Relaxed structures: amorphous Ge32S36Se32

A learned potential made each cell by melting and quenching, and DFT then relaxed it at 0 K.

A cell of the glass, with its volume free (Ge32S36Se32), relaxed in r2SCAN+rVV10:
100
Lattice="14.3346 0 0 0 14.3346 0 0 0 14.3346" pbc="T T T"
Ge 1.207 7.592 0.132
S 2.159 1.737 0.423
Se 5.252 3.944 0.851
S 10.306 13.504 1.015
Ge 4.237 1.843 1.295
Ge 3.385 5.265 1.426
Se 7.59 7.13 1.372
S 11.482 5.953 1.681
Ge 8.224 9.369 1.684
Se 4.359 7.345 2.136
S 0.555 7.74 2.315
Ge 9.62 6.836 2.603
Se 6.623 10.893 2.591
Se 0.178 13.43 2.71
Se 11.857 4.087 2.795
S 10.142 9.025 2.755
S 13.235 0.882 2.871
Se 1.941 4.139 2.942
Ge 11.149 14.33 2.894
Ge 2.484 7.992 3.349
S 4.428 1.229 3.392
Se 3.191 10.397 3.748
Se 11.293 12.175 4.03
S 9.751 1.278 4.056
Ge 3.649 3.156 4.266
Se 8.199 14.042 4.408
S 5.291 4.637 4.549
Se 9.069 5.782 4.618
Ge 5.584 10.24 4.592
Ge 13.585 12.517 4.71
Ge 11.312 5.052 4.908
S 2.194 7.01 5.289
S 14.25 10.449 5.3
S 5.872 8.23 5.461
Se 12.802 6.756 5.578
Ge 2.065 10.817 5.879
Se 5.647 12.115 6.015
S 2.419 13.01 6.079
Ge 9.839 13.161 6.057
S 2.69 2.562 6.172
S 13.349 14.026 6.329
Se 9.155 10.722 6.401
Ge 3.9 7.803 6.514
S 11.553 3.646 6.606
Ge 5.503 4.456 6.767
Se 4.55 2.342 7.344
Se 7.756 4.157 7.253
Ge 12.963 5.236 7.422
S 3.009 9.619 7.511
Ge 7.314 11.389 7.614
Ge 0.78 13.457 7.551
S 0.652 4.506 7.89
Se 4.322 6.122 8.106
S 0.731 11.576 8.732
S 7.877 13.296 8.687
Se 1.095 0.999 8.908
S 6.396 9.841 8.924
S 11.437 12.64 8.907
S 4.37 13.496 8.924
Se 12.381 6.054 9.535
Ge 7.151 4.726 9.597
Se 8.83 6.526 9.6
Se 11.914 1.879 9.726
Ge 0.381 5.497 9.938
Ge 13.165 11.676 9.928
Ge 2.876 0.178 10.205
Se 12.749 9.358 10.222
Ge 6.248 13.708 10.163
Se 8.666 2.575 10.296
S 1.874 6.857 10.481
Ge 11.611 14.054 10.63
Se 6.407 1.753 10.775
S 9.451 10.325 10.829
Ge 7.229 10.217 10.967
Se 3.607 2.19 11.239
S 13.423 13.154 11.583
Se 0.335 3.802 11.713
Ge 12.519 2.951 11.768
Ge 8.361 7.03 11.818
Se 9.657 13.806 11.937
Se 6.267 12.164 11.989
S 6.58 8.41 12.129
Se 1.336 10.141 12.068
S 2.483 13.341 12.084
S 11.099 4.588 12.339
Ge 9.117 3.612 12.444
Ge 13.472 9.405 12.471
S 7.565 5.168 12.842
Ge 9.993 9.827 12.96
Ge 3.323 0.761 13.13
S 10.157 7.626 13.057
S 13.619 7.368 13.368
Se 12.648 1.465 13.632
Ge 10.405 0.747 13.781
Se 12.002 10.732 13.792
S 2.236 5.687 13.921
Se 2.332 9.664 14.128
S 8.863 2.304 14.238
S 5.203 0.353 14.28
S 8.415 10.738 14.261

A cell of the glass, with its volume free (Ge32S36Se32), relaxed in r2SCAN+rVV10:
100
Lattice="14.2253 0 0 0 14.2253 0 0 0 14.2253" pbc="T T T"
Ge 11.09 1.468 0.035
Ge 4.345 3.966 0.141
Ge 7.537 4.895 0.057
S 9.489 14.122 0.14
Se 1.265 8.124 0.182
Se 2.274 0.545 0.25
S 12.984 0.259 0.363
Ge 12.291 4.844 0.807
Ge 6.6 1.601 1.101
S 11.195 6.786 1.125
Se 2.333 4.684 1.165
S 11.286 10.528 1.158
S 3.589 11.243 1.193
S 10.752 3.237 1.311
Ge 3.963 13.481 1.267
Ge 0.678 1.862 1.618
Ge 9.129 10.304 1.79
Se 5.034 7.847 1.945
S 5.008 2.881 1.981
S 7.99 5.147 2.227
Ge 9.181 13.934 2.334
Se 13.714 4.943 2.683
Se 0.075 11.894 2.722
Ge 7.093 7.092 2.865
S 8.186 12.04 2.878
S 7.782 1.324 2.971
Ge 12.187 6.742 3.108
Ge 12.48 10.372 3.066
Se 11.236 0.25 3.405
Ge 3.59 11.494 3.411
Se 8.783 8.687 3.47
S 4.399 13.588 3.458
S 13.506 8.458 3.609
Se 1.434 0.752 3.674
Ge 4.754 8.199 4.284
S 1.515 11.176 4.281
Se 10.607 5.959 4.697
Se 5.211 10.467 4.806
S 11.098 10.754 4.785
S 6.349 6.78 4.961
Se 2.606 7.582 5.067
Ge 11.245 12.946 5.194
Ge 0.177 0.85 5.634
S 12.965 2.566 5.558
S 14.057 5.737 5.745
S 5.261 1.586 5.962
Se 8.893 2.754 5.959
S 2.753 4.131 6.137
Se 13.322 13.053 6.288
Se 9.274 13.099 6.499
Ge 12.029 6.15 6.558
Ge 3.441 2.236 7.11
S 7.701 4.01 7.326
Se 12.203 8.367 7.325
Se 1.792 0.566 7.399
Ge 1.099 4.957 7.404
Ge 3.07 7.983 7.354
Se 8.27 8.575 7.408
Ge 9.425 1.004 7.509
Ge 12.54 2.967 7.702
S 2.914 10.166 7.719
Ge 6.317 2.304 7.801
S 5.033 7.044 7.911
S 11.198 4.713 8.035
Ge 10.286 8.628 8.644
Se 1.501 6.871 8.719
Se 11.491 1.136 8.757
S 0.179 3.519 8.849
S 7.663 0.863 8.884
Ge 6.497 8.343 8.997
S 4.502 2.684 9.054
Se 0.069 11.284 9.254
S 10.558 10.697 9.413
Ge 3.674 10.374 9.809
S 5.908 10.355 9.768
S 10.467 7.072 10.209
S 3.37 12.526 10.337
Ge 12.452 10.711 10.609
S 6.779 6.906 10.683
Se 0.504 0.432 11.027
Ge 1.238 12.406 10.961
S 2.96 8.876 11.322
Se 2.407 5.56 11.591
Ge 8.745 7.417 11.593
Se 13.096 8.638 11.595
Se 2.303 3.207 11.84
Se 11.299 1.865 11.958
Se 11.538 12.302 12.111
Ge 12.816 0.049 12.315
Se 9.048 9.674 12.316
Ge 0.998 9.361 12.389
S 4.356 2.76 12.466
Se 9.338 5.536 12.888
Se 13.414 4.771 12.971
S 1.006 11.518 12.998
Ge 1.241 5.87 13.621
S 7.605 2.74 13.681
S 5.588 5.764 13.732
Se 7.643 9.924 14.167
Se 5.934 13.847 14.221

A cell of the glass, with its volume free (Ge32S36Se32), relaxed in r2SCAN+rVV10:
100
Lattice="14.3624 0 0 0 14.3624 0 0 0 14.3624" pbc="T T T"
Ge 10.385 10.191 0.186
S 0.257 2.072 0.398
Ge 1.723 0.424 0.565
Se 11.679 12.142 0.595
S 10.476 2.447 0.677
S 0.452 9.969 0.662
Ge 1.662 11.816 0.751
S 6.829 2.573 1.036
S 8.341 10.339 1.064
S 3.824 11.355 1.144
S 3.011 7.935 1.345
Se 11.655 8.542 1.339
Se 3.838 1.034 1.459
S 2.291 4.489 1.572
Ge 12.925 10.491 1.748
Se 0.785 13.407 2.275
Ge 3.662 9.669 2.576
S 13.245 4.856 2.676
Ge 3.222 6.174 2.659
Ge 10.175 1.882 2.832
S 5.368 5.654 2.894
S 8.649 0.341 3.218
Se 5.867 9.564 3.343
Ge 0.966 4.454 3.358
Se 12.337 1.303 3.659
S 12.997 10.997 3.941
S 9.978 3.828 3.967
Ge 6.081 7.355 4.116
Ge 12.184 3.62 4.22
Se 8.423 7.204 4.153
Se 1.293 2.312 4.339
Se 2.06 10.021 4.271
Se 3.624 13.644 4.393
S 1.916 6.172 4.478
Se 13.339 9.013 4.859
S 11.327 8.226 5.268
Ge 9.155 0.031 5.452
Se 9.922 12.124 5.462
Ge 2.925 11.759 5.648
Se 5.09 2.783 5.89
Ge 4.79 0.405 6.141
Se 14.065 13.687 6.095
Se 12.943 4.415 6.313
Se 5.551 6.985 6.422
S 6.84 13.913 6.421
Ge 0.451 2.942 6.458
Ge 7.924 7.025 6.457
S 4.792 11.021 6.679
Ge 7.764 1.715 7.018
S 8.851 5.124 7.142
Se 1.047 12.05 7.122
Ge 10.88 8.666 7.46
Se 14.01 1.052 7.659
Se 1.98 4.305 7.665
Se 8.531 8.899 7.739
Ge 10.258 12.109 7.806
Ge 3.773 2.81 7.888
Se 3.362 0.498 8.075
Se 11.99 10.559 8.296
S 10.965 14.066 8.623
S 2.076 9.498 8.697
Ge 4.079 10.492 8.691
S 11.634 7.015 8.767
Ge 9.868 5.675 9.043
Se 8.321 11.867 9.167
Se 7.582 1.391 9.471
S 10.606 3.615 9.483
S 4.966 3.628 9.61
S 13.826 4.77 9.73
S 5.525 9.168 9.794
Ge 9.075 14.02 9.869
S 4.117 12.232 10.104
Se 2.908 6.299 10.459
S 8.375 6.415 10.549
Ge 2.135 8.526 10.726
Se 1.794 1.915 11.028
Ge 12.115 4.112 11.017
Ge 0.665 5.967 11.143
S 0.017 8.103 11.307
Ge 4.028 2.669 11.415
Ge 4.901 10.611 11.412
S 12.728 2.179 11.922
S 8.427 3.289 12.123
Se 10.025 14.055 12.08
S 5.272 0.984 12.23
Se 9.792 9.658 12.318
Ge 9.17 5.385 12.375
S 11.401 5.591 12.541
Se 3.111 9.609 12.592
Ge 0.363 2.874 12.678
S 6.426 11.472 12.732
S 4.178 4.012 13.187
S 0.473 5.049 13.155
Se 1.82 13.195 13.172
Se 6.501 7.643 13.415
Ge 7.675 9.728 13.389
S 8.319 14.33 13.434
Ge 8.529 2.131 14.017
Ge 5.04 2.147 14.125
Se 8.301 6.464 14.329

A cell of the glass, with its volume free (Ge32S36Se32), relaxed in r2SCAN+rVV10:
100
Lattice="14.4264 0 0 0 14.4264 0 0 0 14.4264" pbc="T T T"
S 8.405 12.31 0.147
Se 0.979 3.041 0.191
Ge 4.555 5.898 0.33
Ge 11.575 5.797 0.391
S 10.268 9.33 0.451
S 0.952 13.958 0.777
Ge 4.352 9.237 0.922
Se 2.898 7.426 1.036
Se 2.726 10.951 0.96
Se 4.618 14.29 0.954
Se 6.755 6.212 1.204
Ge 12.171 10.122 1.24
S 4.035 4.045 1.453
Se 11.977 12.472 1.606
Se 13.576 5.998 1.669
Ge 1.226 1.461 1.94
S 10.198 6.571 1.995
Ge 9.62 12.408 2.034
Ge 3.908 12.452 2.347
Se 8.778 0.08 2.677
Ge 5.778 4.636 2.714
S 5.913 11.587 2.871
Se 5.439 9.444 3.034
Se 6.747 2.513 3.124
Ge 12.052 7.154 3.115
Se 3.27 1.455 3.278
S 13.928 1.919 3.269
S 12.592 9.308 3.276
S 9.153 10.646 3.339
Se 2.566 13.128 4.228
Se 0.978 5.372 4.309
Se 4.908 5.822 4.599
Ge 0.637 3.058 4.839
Se 8.012 8.282 5.039
S 1.994 11.061 4.98
Ge 9.213 14.289 5.007
S 11.145 13.193 5.104
S 8.588 4.913 5.203
S 2.497 1.978 5.321
Ge 7.575 2.928 5.297
Ge 9.747 11.454 5.343
Se 11.831 6.497 5.388
Ge 6.935 6.279 5.684
S 9.494 1.891 5.799
Ge 10.066 7.942 6.202
Se 7.908 12.713 6.221
S 1.865 5.823 6.28
S 10.877 9.991 6.575
Se 13.823 3.01 6.833
S 6.05 2.799 6.86
S 4.901 10.502 7.05
Se 13.509 12.767 6.979
Ge 2.801 11.192 7.058
Ge 0.477 4.897 7.773
S 6.245 6.207 7.864
S 2.62 13.244 7.938
S 11.597 1.102 8.418
Ge 7.532 3.86 8.375
Se 9.915 6.896 8.353
S 1.395 10.18 8.496
S 7.637 9.686 8.6
Ge 0.702 12.328 8.626
Se 13.213 6.198 8.826
Ge 12.31 13.473 8.883
Ge 7.735 7.525 8.984
S 8.245 0.862 9.227
Ge 5.54 10.262 9.179
S 10.511 12.216 9.271
S 4.719 0.569 9.352
Se 1.898 4.584 9.652
Ge 10.155 1.666 10.041
Se 4.14 8.603 10.145
S 6.23 3.726 10.317
Ge 6.432 1.57 10.394
Se 10.186 4.023 10.357
S 12.647 9.271 10.497
Se 14.048 13.246 10.518
S 6.208 11.884 10.561
Ge 14.365 5.412 10.735
Ge 11.134 10.878 10.934
S 7.537 6.968 11.129
Ge 4.824 13.574 11.069
S 9.139 10.117 11.626
S 13.718 3.489 11.715
Ge 5.515 7.703 11.85
S 11.014 1.071 12.017
S 0.555 7.049 12.134
Se 2.849 12.796 12.131
Ge 11.531 3.274 12.164
Se 4.363 5.702 12.418
Se 6.208 0.478 12.494
Ge 13.107 8.24 12.474
S 11.693 12.044 12.743
S 11.417 6.784 12.79
Se 2.612 2.206 13.111
Ge 9.851 11.037 13.502
Se 6.093 9.162 13.651
Ge 2.729 14.387 13.908
Se 14 9.554 14.239
Se 10.811 3.621 14.391

A cell of the glass, with its volume free (Ge32S36Se32), relaxed in r2SCAN+rVV10:
100
Lattice="14.1192 0 0 0 14.1192 0 0 0 14.1192" pbc="T T T"
S 5.729 11.818 0.156
S 13.995 7.475 0.393
Se 8.577 9.811 0.534
Se 9.273 13.663 0.603
Se 10.483 8.429 0.776
S 2.409 10.132 0.916
S 2.192 14.006 1.002
Se 3.076 5.508 1.066
Ge 1.248 12.082 1.311
S 6.065 4.353 1.394
Ge 4.482 10.702 1.637
S 11.636 5.207 1.913
Ge 9.251 11.661 1.863
S 6.133 0.791 2.081
S 9.309 2.781 2.169
Se 5.534 8.677 2.222
Ge 13.368 6.557 2.313
Ge 8.34 0.787 2.39
S 11.271 11.353 2.728
Ge 7.676 4.09 2.907
S 8.351 6.198 3.031
Ge 11.053 9.149 2.966
Se 0.266 11.89 3.468
Se 4.244 12.116 3.528
S 12.429 2.022 3.575
S 3.364 2.474 3.642
S 0.423 5.1 3.554
Ge 12.458 4.235 3.764
Se 13.101 8.358 3.773
Se 7.824 11.973 3.751
Ge 5.461 1.688 4.012
S 8.821 13.872 4.32
Ge 4.65 8.517 4.427
Se 2.108 0.897 4.546
Ge 2.276 11.203 4.487
S 9.643 8.822 4.695
Se 2.331 8.853 4.664
S 6.779 3.34 4.769
Ge 9.453 6.596 4.906
Se 4.9 6.295 5.179
S 11.356 5.408 5.453
Ge 12.124 1.668 5.787
Se 5.493 0.377 5.963
Se 6.1 9.632 5.974
S 12.786 13.678 6.22
Se 9.947 2.101 6.454
S 2.342 12.171 6.506
Ge 3.345 1.234 6.559
S 13.364 3.219 6.747
Ge 6.335 7.386 6.719
S 8.314 6.316 6.828
Se 13.084 10.215 6.793
S 3.199 3.447 6.926
Ge 11.249 3.872 7.65
Ge 0.893 11.074 7.837
S 11.153 7.323 8.244
Se 0.957 7.428 8.242
Ge 12.412 13.548 8.425
Ge 12.996 8.537 8.493
Se 3.03 0.431 8.769
S 5.579 7.261 8.833
Se 2.068 9.336 9.042
Se 5.539 11.368 8.956
Se 10.494 12.227 8.964
Ge 3.303 2.76 9.061
Se 5.6 3.461 9.155
S 12.081 1.42 9.443
Se 0.192 12.574 9.525
S 8.29 0.826 9.742
Ge 6.203 9.205 9.77
S 1.496 3.712 9.944
S 8.422 9.52 9.916
Se 8.787 4.405 10.013
Ge 11.057 7.449 10.5
Ge 7.292 2.632 10.588
Ge 10.318 0.853 10.733
Se 12.63 9.234 10.738
S 6.234 12.369 10.81
Se 10.689 12.685 11.259
Se 8.934 7.967 11.423
Se 12.066 5.573 11.557
S 0.868 0.706 11.805
Ge 10.151 4.225 11.905
Se 2.246 6.497 11.856
Se 5.157 8.98 11.905
S 2.862 12.162 11.916
Ge 1.488 2.784 11.992
Se 5.937 5.815 12.234
Ge 4.866 11.314 12.235
S 10.661 2.139 12.542
Ge 1.454 10.464 12.586
S 3.627 2.863 12.65
S 7.034 2.225 12.775
Ge 3.831 5.09 12.95
Se 14.086 3.757 13.555
Ge 7.138 4.307 13.57
S 9.173 5.205 13.672
S 13.89 11.938 13.742
Ge 1.161 5.809 13.834
Ge 0.085 0.372 13.993

A cell of the glass, with its volume free (Ge32S36Se32), relaxed in r2SCAN+rVV10:
100
Lattice="14.1569 0 0 0 14.1569 0 0 0 14.1569" pbc="T T T"
Se 12.393 7.819 0.094
S 4.045 11.586 0.069
Se 2.049 8.24 0.241
Ge 10.291 13.808 0.179
S 8.383 1.318 0.737
Se 8.73 8.527 0.681
Ge 2.175 10.542 0.737
S 8.408 4.911 0.853
S 13.471 5.944 0.908
Se 9.177 11.887 1.063
Ge 12.35 2.472 1.552
Se 0.607 2.778 1.573
Se 11.907 0.155 1.864
Se 3.06 5.407 2.071
Se 5.625 8.005 2.343
S 5.452 2.581 2.573
Ge 7.306 1.298 2.846
S 12.661 10.701 2.847
Ge 12.6 5.627 2.928
S 2.463 10.811 2.937
Se 6.535 13.225 2.862
Se 11.183 3.723 3.14
Ge 1.503 4.135 3.355
Se 2.789 14.153 3.404
Se 10.971 7.175 3.637
Ge 4.52 6.35 3.693
Ge 0.49 10.622 3.883
Se 6.598 9.309 4.096
Ge 4.092 1.805 4.213
Ge 12.295 8.99 4.305
S 8.602 1.985 4.547
S 14.153 5.256 4.531
Se 6.215 4.874 4.551
S 0.282 8.526 4.628
S 13.985 1.314 4.941
S 2.753 3.367 5.071
Ge 5.967 13.333 5.164
Ge 1.396 13.929 5.336
S 3.587 7.498 5.391
S 4.467 11.755 5.575
Se 11.037 13.427 5.613
S 0.512 11.912 5.716
S 5.388 1.194 5.929
Ge 5.661 8.142 5.956
S 11.173 9.86 6.041
Ge 9.042 0.375 6.127
S 7.754 12.73 6.322
S 11.393 3.019 6.446
Ge 12.383 0.99 6.465
Se 6.816 6.168 6.464
S 2.334 0.164 7.329
Ge 3.684 12.55 7.503
S 0.786 3.037 7.809
Se 0.065 8.339 7.806
Se 6.16 9.339 7.931
Ge 12.057 9.306 8.026
S 8.921 1.134 8.251
S 2.54 10.794 8.254
Ge 10.272 2.928 8.365
S 8.992 4.767 8.515
Se 12.955 0.183 8.605
Se 1.911 4.657 8.779
S 5.362 13.174 8.827
Ge 4.148 9.546 9.149
S 11.72 11.236 9.146
Se 10.721 7.945 9.437
Ge 13.633 2.28 9.451
Se 3.125 7.48 9.633
Se 5.978 5.175 10.035
Ge 0.836 8.095 10.028
Se 11.733 3.455 10.126
S 4.154 2.066 10.355
Ge 8.222 4.743 10.623
Ge 10.664 9.976 10.655
Ge 2.46 3.457 10.767
Ge 4.669 12.54 10.841
S 2.505 13.021 11.103
Se 4.955 10.241 11.251
S 0.053 6.523 11.409
S 0.468 9.842 11.386
S 8.586 10.464 11.379
Se 0.596 2.218 11.523
S 8.628 2.804 11.668
S 9.256 6.394 11.761
Ge 5.114 5.018 12.231
S 2.892 5.016 12.303
Se 6.151 13.76 12.252
S 10.409 14.03 12.285
Ge 4.696 1.472 12.437
Se 11.718 10.286 12.783
Ge 0.173 8.196 12.91
Ge 2.551 13.001 13.328
Se 5.686 7.012 13.373
Ge 9.447 10.331 13.449
Se 5.76 3.224 13.609
Se 11.629 3.168 13.557
Ge 8.023 6.635 13.593
Ge 9.279 3.226 13.806
Se 2.962 1.062 14.015
S 0.681 12.04 14.131
